Relaxed structures: Pnma Co2Si(100) on Pnma Ni2Si(100)

1 cell of Co2Si(100) on 1 of Ni2Si(100), with [010] along [010]; the film is strained by +1.1% and +0.2% in the plane and −0.3% along its normal. The learned potential PET-MAD placed the film on the substrate, for up to three pairs of terminations. DFT then relaxed up to 6 Å on each side of the interface, with the rest of the substrate held and the rest of the film rigid, and the same atoms of each slab alone.

The slab of Pnma Ni2Si(100) alone (20 Ni and 10 Si atoms), relaxed in r2SCAN+rVV10:
30
Lattice="3.698 0 0 0 6.9961 0 0 0 25.6" pbc="T T F"
Ni 2.776 1.722 7.23
Ni 0.926 4.984 7.515
Si 0.926 2.739 8.067
Si 2.776 6.193 8.161
Ni 0.926 0.436 8.28
Ni 2.776 3.917 8.771
Ni 2.775 1.501 9.547
Ni 0.927 5.511 9.872
Ni 0.925 3.04 10.433
Si 0.926 0.74 10.658
Si 2.775 4.264 11.039
Ni 2.775 6.542 11.292
Ni 2.772 2.028 11.915
Ni 0.925 4.943 12.301
Ni 0.925 0.418 12.931
Si 0.925 2.7 13.117
Si 2.774 6.185 13.529
Ni 2.774 3.905 13.746
Ni 2.774 1.427 14.35
Ni 0.925 5.502 14.756
Ni 0.925 3.062 15.412
Si 0.925 0.777 15.597
Si 2.774 4.254 16.034
Ni 2.774 6.539 16.094
Ni 2.774 1.969 16.856
Ni 0.925 5.125 17.28
Ni 0.925 0.504 17.851
Si 0.925 2.793 17.953
Ni 2.774 4.004 18.353
Si 2.774 6.324 18.384

The slab of Pnma Ni2Si(100) alone (20 Ni and 10 Si atoms), relaxed in r2SCAN+rVV10:
30
Lattice="3.698 0 0 0 6.9961 0 0 0 25.6" pbc="T T F"
Ni 0.925 4.843 7.108
Ni 0.927 0.346 7.727
Si 0.927 2.627 7.761
Si 2.776 6.073 7.812
Ni 2.775 3.864 8.418
Ni 2.775 1.465 8.885
Ni 0.927 5.466 9.409
Si 0.927 0.732 10.088
Ni 0.925 3.023 10.051
Si 2.775 4.254 10.651
Ni 2.775 6.543 10.737
Ni 2.772 1.973 11.382
Ni 0.924 4.97 11.824
Ni 0.925 0.418 12.403
Si 0.925 2.7 12.589
Si 2.774 6.198 12.993
Ni 2.774 3.917 13.179
Ni 2.774 1.424 13.808
Ni 0.925 5.536 14.257
Ni 0.924 3.07 14.829
Si 0.925 0.805 15.079
Si 2.773 4.23 15.52
Ni 2.774 6.525 15.63
Ni 2.773 2.014 16.229
Ni 0.924 4.946 16.748
Ni 0.924 0.36 17.272
Si 0.924 2.576 17.938
Ni 2.773 3.865 17.907
Si 2.773 6.156 17.925
Ni 2.773 1.351 18.563

The slab of Pnma Ni2Si(100) alone (20 Ni and 10 Si atoms), relaxed in r2SCAN+rVV10:
30
Lattice="3.698 0 0 0 6.9961 0 0 0 25.6" pbc="T T F"
Ni 0.924 0.457 7.229
Si 0.925 2.733 7.313
Si 2.773 6.284 7.693
Ni 2.773 3.982 7.823
Ni 2.773 1.614 8.385
Ni 0.925 5.438 8.785
Si 0.926 0.747 9.546
Ni 0.925 3.05 9.585
Si 2.775 4.261 10.092
Ni 2.774 6.555 10.171
Ni 2.773 1.965 10.879
Ni 0.924 4.97 11.283
Ni 0.924 0.415 11.855
Si 0.925 2.7 12.062
Si 2.774 6.198 12.465
Ni 2.774 3.917 12.652
Ni 2.773 1.384 13.334
Ni 0.925 5.639 13.729
Ni 0.924 3.089 14.272
Si 0.924 0.842 14.713
Si 2.773 4.28 14.947
Ni 2.774 6.571 15.292
Ni 2.773 2.078 15.74
Ni 0.924 4.987 16.089
Ni 0.924 0.432 16.95
Ni 2.773 3.958 17.338
Si 0.924 2.744 17.614
Si 2.773 6.257 17.671
Ni 2.773 1.519 18.144
Ni 0.924 5.169 18.432
